Relaxed crystal structures

CaAl2O4 (C2/c), relaxed in r2SCAN:
{"group": "C2/c", "cell": {"a": 11.305, "b": 5.628, "c": 4.907, "beta": 103.77}, "sites": [["Ca", "4e", 0, 0.2137, 0.25], ["Al", "8f", 0.2541, 0.3755, 0.249], ["O", "8f", 0.3459, 0.3784, 0.9693], ["O", "8f", 0.3374, 0.879, 0.9636]]}
